Relaxed surfaces of VCoAl2 (P4/mmm)

Miller indices refer to the conventional cell with roughly a = 2.9 Å, c = 6.2 Å. A slab's termination, or an adsorbate's site, needn't be the most stable one. Unless it was free, the lattice is the bulk crystal's, which may come from another functional.

A (103) slab (24 Al, 12 Co and 12 V atoms), relaxed in r2SCAN:
48
Lattice="2.7788 0 0 0 21.2244 0 0 0 24.9128" pbc="T T F"
V 0 0.128 7.407
Al 1.389 19.01 7.781
Al 1.389 8.114 7.86
Co 0 17.042 8.128
Al 1.389 4.309 8.238
Co 0 6.255 8.175
Al 1.389 15.056 8.281
V 0 2.142 9.096
V 0 12.921 9.167
Al 1.389 10.599 9.454
Al 1.389 21.117 9.645
Co 0 8.604 9.762
Co 0 19.16 9.866
Al 1.389 6.55 10.099
Al 1.389 17.178 10.091
V 0 4.286 10.701
V 0 14.927 10.783
Al 1.389 2.06 11.362
Al 1.389 12.688 11.422
Co 0 10.703 11.516
Co 0 0.084 11.599
Al 1.389 8.721 11.774
Al 1.389 19.327 11.861
V 0 6.468 12.451
V 0 17.088 12.462
Al 1.389 4.23 13.052
Al 1.389 14.835 13.138
Co 0 2.248 13.315
Co 0 12.854 13.396
Al 1.389 10.869 13.49
Al 1.389 0.272 13.552
V 0 8.63 14.129
V 0 19.27 14.212
Al 1.389 6.379 14.822
Al 1.389 17.006 14.814
Co 0 4.397 15.048
Co 0 14.951 15.151
Al 1.389 2.441 15.269
Al 1.389 12.957 15.459
V 0 10.636 15.744
V 0 0.191 15.819
Al 1.389 8.501 16.632
Co 0 17.3 16.739
Al 1.389 19.246 16.674
Co 0 6.515 16.785
Al 1.389 4.549 17.133
Al 1.389 15.441 17.052
V 0 2.207 17.507

A (001) slab (8 Al, 4 Co and 4 V atoms), relaxed in r2SCAN with the first 6 atoms held:
16
Lattice="2.7788 0 0 0 5.525 0 0 0 25.939" pbc="T T F"
Co 0 0 10.594
Co 0 2.763 10.594
Al 1.389 1.381 12.031
Al 1.389 4.144 12.031
V 0 0 13.908
V 0 2.763 13.908
V 0 0 7.294
V 0 2.763 7.294
Al 1.389 1.381 9.169
Al 1.389 4.144 9.169
Al 1.389 1.381 15.788
Al 1.389 4.144 15.788
Co 0 0 17.292
Co 0 2.763 17.292
Al 1.389 1.381 18.643
Al 1.389 4.144 18.643
